Relaxed structures: Pa-3 ZnSe2(100) on Pm-3m PbTiO3(100)

2 cells of ZnSe2(100) on 5 of PbTiO3(100), with [01-1] along [012]; the film is strained by −1.1% and −1.1% in the plane and +1.3% along its normal. The learned potential PET-MAD placed the film on the substrate, for up to three pairs of terminations. DFT then relaxed up to 6 Å on each side of the interface, with the rest of the substrate held and the rest of the film rigid, and the same atoms of each slab alone.

The interface (75 O, 25 Pb, 64 Se, 25 Ti and 32 Zn atoms), relaxed in r2SCAN+rVV10:
221
Lattice="3.9296 7.8592 0 -7.8592 3.9296 0 0 0 57.6" pbc="T T F"
O -2.101 1.958 6.777
Pb -7.421 3.977 6.791
Pb -3.491 3.977 6.791
Pb 0.438 3.977 6.791
O -6.03 5.888 6.777
O -2.101 5.888 6.777
O 1.829 5.888 6.777
Pb -3.491 7.907 6.791
Pb 0.438 7.907 6.791
O -2.101 9.817 6.777
O -0.039 1.934 8.698
Ti -1.837 1.986 8.651
O -6.017 3.921 8.66
O -2.087 3.921 8.66
O 1.842 3.921 8.66
Ti -5.766 5.916 8.651
O -3.969 5.864 8.698
Ti -1.837 5.916 8.651
O -0.039 5.864 8.698
Ti 2.093 5.916 8.651
O -2.087 7.851 8.66
O 1.842 7.851 8.66
O -3.969 9.793 8.698
Ti -1.837 9.846 8.651
O -0.039 9.793 8.698
O -2.051 1.951 10.673
Pb -7.649 3.962 10.706
Pb -3.72 3.962 10.706
Pb 0.21 3.962 10.706
O -5.981 5.88 10.673
O -2.051 5.88 10.673
O 1.879 5.88 10.673
Pb -3.72 7.891 10.706
Pb 0.21 7.891 10.706
O -2.051 9.81 10.673
O -3.93 1.965 12.634
Ti -1.965 1.965 12.634
O 0 1.965 12.634
O -5.894 3.93 12.634
O -1.965 3.93 12.634
O 1.965 3.93 12.634
Ti -5.894 5.894 12.634
O -3.93 5.894 12.634
Ti -1.965 5.894 12.634
O 0 5.894 12.634
Ti 1.965 5.894 12.634
O -1.965 7.859 12.634
O 1.965 7.859 12.634
O -3.93 9.824 12.634
Ti -1.965 9.824 12.634
Pb 0 0 14.599
O -1.965 1.965 14.599
Pb -3.93 3.93 14.599
Pb 0 3.93 14.599
O -5.894 5.894 14.599
O -1.965 5.894 14.599
O 1.965 5.894 14.599
Pb -3.93 7.859 14.599
Pb 0 7.859 14.599
O -1.965 9.824 14.599
O -3.93 1.965 16.563
Ti -1.965 1.965 16.563
O 0 1.965 16.563
O -5.894 3.93 16.563
O -1.965 3.93 16.563
O 1.965 3.93 16.563
Ti -5.894 5.894 16.563
O -3.93 5.894 16.563
Ti -1.965 5.894 16.563
O 0 5.894 16.563
Ti 1.965 5.894 16.563
O -1.965 7.859 16.563
O 1.965 7.859 16.563
O -3.93 9.824 16.563
Ti -1.965 9.824 16.563
Pb 0 0 18.528
O -1.965 1.965 18.528
Pb -3.93 3.93 18.528
Pb 0 3.93 18.528
O -5.894 5.894 18.528
O -1.965 5.894 18.528
O 1.965 5.894 18.528
Pb -3.93 7.859 18.528
Pb 0 7.859 18.528
O -1.965 9.824 18.528
Ti -2.032 2.045 20.45
Ti 1.891 5.949 20.443
Ti -2.032 9.881 20.449
O 0.036 1.892 20.467
O -5.869 3.887 20.477
O -1.916 3.9 20.477
O -3.902 5.858 20.483
O 0.035 5.865 20.464
Ti -5.945 5.959 20.476
Ti -2.038 5.955 20.477
O -5.855 7.824 20.493
O -1.913 7.826 20.464
O 2.027 7.826 20.471
O -3.896 9.791 20.468
O 0.039 9.767 20.498
Pb -0.067 0.103 22.404
O 2.016 5.912 22.45
O -1.853 1.872 22.469
O -5.91 5.804 22.498
O -1.883 5.898 22.488
Pb -0.119 7.945 22.549
O -1.96 9.754 22.477
Pb -4.056 7.893 22.647
Pb -4.016 4.034 22.739
Pb -0.105 4.052 22.668
Ti -2.042 1.997 24.283
Ti 1.929 5.992 24.262
O -5.875 7.825 24.328
O 0.04 9.792 24.333
Ti -2.066 9.881 24.291
O -1.921 3.857 24.37
O 0.077 5.839 24.421
O -3.862 5.856 24.402
Ti -6.039 5.971 24.373
Ti -2.013 5.989 24.368
O -3.903 9.706 24.416
O -5.831 3.863 24.471
O -1.899 7.821 24.525
O 2.027 7.818 24.479
O 0.03 1.928 24.581
Se 0.722 8.281 27.033
Se -3.625 11.436 27.048
Se -1.676 5.741 27.144
Se -5.237 6.275 27.063
Zn -1.094 1.496 28.019
Zn -5.241 3.93 28.021
Zn -3.133 7.582 28.041
Zn 0.737 5.95 28.059
Se 0.815 3.212 28.339
Se -2.647 3.877 28.271
Se -1.029 9.141 28.414
Se -4.565 9.729 28.406
Se -1.682 0.882 30.364
Se -6.066 4.186 30.367
Se -0.164 6.153 30.371
Se -3.662 6.776 30.354
Zn -2.255 4.609 30.79
Zn -6.24 6.741 30.86
Zn -0.315 8.726 30.917
Zn -4.205 10.539 30.954
Se -0.828 2.653 31.673
Se -4.309 3.323 31.689
Se 1.574 5.251 31.691
Se -2.784 8.521 31.686
Se -1.82 5.577 33.49
Se -5.317 6.261 33.495
Se 0.578 8.226 33.495
Se -3.785 11.471 33.49
Zn -1.264 1.77 34.183
Zn -5.192 3.734 34.183
Zn 0.703 5.699 34.183
Zn -3.229 7.665 34.183
Se 0.822 3.174 34.876
Se -2.666 3.859 34.873
Se -1.142 9.069 34.876
Se -4.631 9.753 34.873
Se -1.684 0.907 36.673
Se -6.052 4.157 36.672
Se -0.157 6.122 36.672
Se -3.649 6.801 36.673
Zn -2.243 4.713 37.363
Zn -6.171 6.683 37.366
Zn -0.276 8.648 37.366
Zn -4.208 10.607 37.363
Se -0.838 2.626 38.054
Se -4.333 3.312 38.053
Se 1.562 5.277 38.053
Se -2.803 8.521 38.054
Se -1.82 5.577 39.852
Se -5.317 6.261 39.857
Se 0.578 8.226 39.857
Se -3.785 11.471 39.852
Zn -1.264 1.77 40.545
Zn -5.192 3.734 40.545
Zn 0.703 5.699 40.545
Zn -3.229 7.665 40.545
Se 0.822 3.174 41.238
Se -2.666 3.859 41.235
Se -1.142 9.069 41.238
Se -4.631 9.753 41.235
Se -1.684 0.907 43.035
Se -6.052 4.157 43.034
Se -0.157 6.122 43.034
Se -3.649 6.801 43.035
Zn -2.243 4.713 43.725
Zn -6.171 6.683 43.728
Zn -0.276 8.648 43.728
Zn -4.208 10.607 43.725
Se -0.838 2.626 44.416
Se -4.333 3.312 44.415
Se 1.562 5.277 44.415
Se -2.803 8.521 44.416
Se -1.81 5.585 46.194
Se -5.307 6.246 46.195
Se 0.587 8.211 46.195
Se -3.775 11.479 46.194
Zn -1.27 1.69 46.994
Zn -5.242 3.793 46.995
Zn 0.652 5.758 46.995
Zn -3.234 7.584 46.994
Se 0.803 3.196 47.506
Se -2.679 3.832 47.507
Se -1.161 9.09 47.506
Se -4.643 9.726 47.507
Se -1.628 0.911 49.502
Se -5.998 4.197 49.502
Se -0.103 6.162 49.502
Se -3.593 6.806 49.502
Zn -2.143 4.532 49.835
Zn -6.207 6.887 49.831
Zn -0.312 8.852 49.831
Zn -4.108 10.427 49.835
Se -0.713 2.667 50.813
Se -4.209 3.341 50.812
Se 1.685 5.305 50.812
Se -2.678 8.562 50.813

The strained slab of Pa-3 ZnSe2(100) alone (64 Se and 32 Zn atoms), relaxed in r2SCAN+rVV10:
96
Lattice="3.9296 7.8592 0 -7.8592 3.9296 0 0 0 38.4" pbc="T T F"
Se -1.696 5.599 7.3
Se -5.21 6.317 7.299
Se 0.684 8.283 7.3
Se -3.661 11.493 7.3
Zn -1.156 1.552 8.303
Zn -5.242 3.984 8.304
Zn 0.652 5.949 8.304
Zn -3.122 7.447 8.303
Se 0.851 3.216 8.622
Se -2.637 3.856 8.622
Se -1.115 9.111 8.623
Se -4.603 9.751 8.623
Se -1.701 0.881 10.63
Se -6.081 4.195 10.631
Se -0.186 6.16 10.631
Se -3.666 6.775 10.63
Zn -2.259 4.63 11.131
Zn -6.242 6.755 11.131
Zn -0.347 8.72 11.131
Zn -4.224 10.524 11.132
Se -0.835 2.645 11.94
Se -4.33 3.302 11.941
Se 1.564 5.267 11.941
Se -2.8 8.54 11.94
Se -1.831 5.579 13.737
Se -5.328 6.263 13.743
Se 0.566 8.228 13.743
Se -3.796 11.473 13.737
Zn -1.275 1.772 14.431
Zn -5.203 3.736 14.43
Zn 0.692 5.701 14.43
Zn -3.24 7.666 14.431
Se 0.811 3.176 15.123
Se -2.677 3.861 15.12
Se -1.153 9.07 15.123
Se -4.642 9.755 15.12
Se -1.695 0.909 16.92
Se -6.063 4.159 16.919
Se -0.168 6.123 16.919
Se -3.66 6.803 16.92
Zn -2.254 4.715 17.611
Zn -6.182 6.685 17.614
Zn -0.287 8.65 17.614
Zn -4.219 10.609 17.611
Se -0.849 2.628 18.301
Se -4.344 3.314 18.301
Se 1.551 5.279 18.301
Se -2.814 8.523 18.301
Se -1.831 5.579 20.099
Se -5.328 6.263 20.105
Se 0.566 8.228 20.105
Se -3.796 11.473 20.099
Zn -1.275 1.772 20.793
Zn -5.203 3.736 20.792
Zn 0.692 5.701 20.792
Zn -3.24 7.666 20.793
Se 0.811 3.176 21.485
Se -2.677 3.861 21.482
Se -1.153 9.07 21.485
Se -4.642 9.755 21.482
Se -1.695 0.909 23.282
Se -6.063 4.159 23.282
Se -0.168 6.123 23.282
Se -3.66 6.803 23.282
Zn -2.254 4.715 23.973
Zn -6.182 6.685 23.976
Zn -0.287 8.65 23.976
Zn -4.219 10.609 23.973
Se -0.849 2.628 24.663
Se -4.344 3.314 24.663
Se 1.551 5.279 24.663
Se -2.814 8.523 24.663
Se -1.821 5.586 26.441
Se -5.318 6.248 26.442
Se 0.576 8.213 26.442
Se -3.786 11.481 26.441
Zn -1.281 1.692 27.242
Zn -5.253 3.795 27.242
Zn 0.641 5.76 27.242
Zn -3.246 7.586 27.242
Se 0.792 3.198 27.754
Se -2.69 3.834 27.754
Se -1.172 9.092 27.754
Se -4.655 9.728 27.754
Se -1.64 0.913 29.749
Se -6.009 4.199 29.75
Se -0.114 6.163 29.75
Se -3.604 6.807 29.749
Zn -2.155 4.534 30.082
Zn -6.218 6.889 30.078
Zn -0.323 8.854 30.078
Zn -4.119 10.428 30.082
Se -0.724 2.669 31.061
Se -4.22 3.342 31.06
Se 1.674 5.307 31.06
Se -2.689 8.563 31.061

The interface (75 O, 25 Pb, 64 Se, 25 Ti and 32 Zn atoms), relaxed in r2SCAN+rVV10:
221
Lattice="3.9296 7.8592 0 -7.8592 3.9296 0 0 0 57.6" pbc="T T F"
O -3.872 2.022 6.62
O 0.057 2.022 6.62
O -5.832 3.98 6.625
O -1.902 3.98 6.625
O -3.872 5.951 6.62
O 0.057 5.951 6.62
O -5.832 7.91 6.625
O -1.902 7.91 6.625
O 2.028 7.91 6.625
O -3.872 9.881 6.62
Ti -2.044 1.895 6.764
Ti -5.974 5.824 6.764
Ti -2.044 5.824 6.764
Ti 1.885 5.824 6.764
Ti -2.044 9.754 6.764
Pb -4.052 3.829 8.456
Pb -0.123 3.828 8.456
Pb -4.052 7.758 8.456
Pb -0.123 7.758 8.456
Pb 3.807 7.758 8.456
O -1.912 2.011 8.589
O -5.841 5.941 8.589
O -1.912 5.941 8.589
O 2.018 5.941 8.589
O -1.912 9.871 8.589
Ti -2.035 1.903 10.609
O -3.887 2.012 10.587
O 0.042 2.012 10.587
O -5.838 3.965 10.589
O -1.908 3.965 10.589
Ti -5.965 5.833 10.609
Ti -2.035 5.833 10.609
Ti 1.895 5.833 10.609
O -3.887 5.941 10.587
O 0.043 5.941 10.587
O -5.838 7.894 10.589
O -1.908 7.894 10.589
O 2.021 7.894 10.589
Ti -2.035 9.762 10.609
O -3.887 9.871 10.587
Pb 0 0 12.53
O -1.965 1.965 12.53
Pb -3.93 3.93 12.53
Pb 0 3.93 12.53
O -5.894 5.894 12.53
O -1.965 5.894 12.53
O 1.965 5.894 12.53
Pb -3.93 7.859 12.53
Pb 0 7.859 12.53
O -1.965 9.824 12.53
O -3.93 1.965 14.495
Ti -1.965 1.965 14.495
O 0 1.965 14.495
O -5.894 3.93 14.495
O -1.965 3.93 14.495
O 1.965 3.93 14.495
Ti -5.894 5.894 14.495
O -3.93 5.894 14.495
Ti -1.965 5.894 14.495
O 0 5.894 14.495
Ti 1.965 5.894 14.495
O -1.965 7.859 14.495
O 1.965 7.859 14.495
O -3.93 9.824 14.495
Ti -1.965 9.824 14.495
Pb 0 0 16.459
O -1.965 1.965 16.459
Pb -3.93 3.93 16.459
Pb 0 3.93 16.459
O -5.894 5.894 16.459
O -1.965 5.894 16.459
O 1.965 5.894 16.459
Pb -3.93 7.859 16.459
Pb 0 7.859 16.459
O -1.965 9.824 16.459
O -3.93 1.965 18.424
Ti -1.965 1.965 18.424
O 0 1.965 18.424
O -5.894 3.93 18.424
O -1.965 3.93 18.424
O 1.965 3.93 18.424
Ti -5.894 5.894 18.424
O -3.93 5.894 18.424
Ti -1.965 5.894 18.424
O 0 5.894 18.424
Ti 1.965 5.894 18.424
O -1.965 7.859 18.424
O 1.965 7.859 18.424
O -3.93 9.824 18.424
Ti -1.965 9.824 18.424
Pb -3.776 4.018 20.339
Pb 0.167 4.027 20.336
Pb -3.752 7.97 20.35
O -2.039 1.93 20.384
Pb -7.691 4.028 20.353
O -2.039 5.84 20.386
O 1.891 5.835 20.384
O -5.971 5.854 20.391
Pb 0.163 7.981 20.353
O -2.026 9.778 20.384
O -0.04 1.85 22.377
Ti -1.865 2.017 22.421
O -5.987 3.894 22.411
O -2.085 3.896 22.404
O 1.839 3.907 22.425
O -3.983 5.806 22.373
O -0.046 5.8 22.375
Ti -1.855 5.932 22.386
Ti -5.805 5.951 22.415
Ti 2.08 5.955 22.396
O -2.095 7.82 22.374
O 1.834 7.832 22.357
O -0.038 9.729 22.39
O -3.966 9.762 22.36
Ti -1.869 9.877 22.44
Pb -3.627 4.124 24.218
Pb 0.362 8.003 24.241
O -2.049 1.873 24.294
Pb -7.549 4.11 24.254
Pb 0.395 4.133 24.282
O -6.02 5.844 24.299
O -2.113 5.865 24.277
O 1.819 5.915 24.272
Pb -3.526 7.932 24.256
O -2.081 9.725 24.301
Se -3.405 2.405 27.218
Se -1.852 7.631 27.245
Se -5.391 8.313 27.228
Se 0.115 1.715 27.256
Zn -1.34 3.571 28.209
Zn -5.395 5.98 28.204
Zn 0.513 7.925 28.236
Zn -3.285 9.475 28.212
Se -5.195 3.258 28.546
Se -2.804 5.856 28.518
Se 0.674 5.222 28.554
Se 3.098 7.816 28.554
Se -1.872 2.881 30.547
Se -6.246 6.186 30.547
Se -3.84 8.776 30.544
Se -0.356 8.153 30.555
Zn -4.446 2.864 31.046
Zn -2.436 6.623 31.04
Zn -0.461 0.734 31.07
Zn 1.445 4.815 31.064
Se -1.009 4.642 31.866
Se -4.499 5.303 31.87
Se 1.392 7.263 31.874
Se -2.967 10.53 31.867
Se -0.037 1.678 33.672
Se -3.534 2.363 33.677
Se -2.002 7.573 33.672
Se -5.499 8.257 33.677
Zn -1.446 3.766 34.365
Zn -5.374 5.73 34.365
Zn 0.521 7.695 34.365
Zn -3.411 9.661 34.365
Se -5.254 3.205 35.057
Se 0.64 5.17 35.057
Se -2.848 5.855 35.054
Se 3.046 7.82 35.054
Se -1.866 2.903 36.855
Se -6.234 6.153 36.854
Se -0.339 8.118 36.854
Se -3.831 8.797 36.855
Zn -0.46 0.815 37.545
Zn -4.388 2.785 37.548
Zn 1.507 4.75 37.548
Zn -2.425 6.709 37.545
Se -1.02 4.622 38.236
Se -4.515 5.308 38.235
Se 1.38 7.273 38.235
Se -2.985 10.517 38.236
Se -0.037 1.678 40.034
Se -3.534 2.363 40.039
Se -2.002 7.573 40.034
Se -5.499 8.257 40.039
Zn -1.446 3.766 40.727
Zn -5.374 5.73 40.727
Zn 0.521 7.695 40.727
Zn -3.411 9.661 40.727
Se -5.254 3.205 41.42
Se 0.64 5.17 41.42
Se -2.848 5.855 41.416
Se 3.046 7.82 41.416
Se -1.866 2.903 43.217
Se -6.234 6.153 43.216
Se -0.339 8.118 43.216
Se -3.831 8.797 43.217
Zn -0.46 0.815 43.907
Zn -4.388 2.785 43.91
Zn 1.507 4.75 43.91
Zn -2.425 6.709 43.907
Se -1.02 4.622 44.598
Se -4.515 5.308 44.597
Se 1.38 7.273 44.597
Se -2.985 10.517 44.598
Se -0.027 1.686 46.375
Se -3.524 2.348 46.377
Se -1.992 7.58 46.375
Se -5.489 8.242 46.377
Zn -1.452 3.686 47.176
Zn -5.424 5.789 47.177
Zn 0.47 7.754 47.177
Zn -3.416 9.58 47.176
Se -5.273 3.227 47.688
Se 0.621 5.192 47.688
Se -2.861 5.828 47.688
Se 3.034 7.792 47.688
Se -1.81 2.907 49.683
Se -6.179 6.193 49.684
Se -0.285 8.158 49.684
Se -3.775 8.802 49.683
Zn -0.361 0.634 50.017
Zn -4.424 2.989 50.013
Zn 1.471 4.954 50.013
Zn -2.325 6.528 50.017
Se -0.895 4.663 50.995
Se -4.391 5.337 50.994
Se 1.503 7.301 50.994
Se -2.86 10.557 50.995
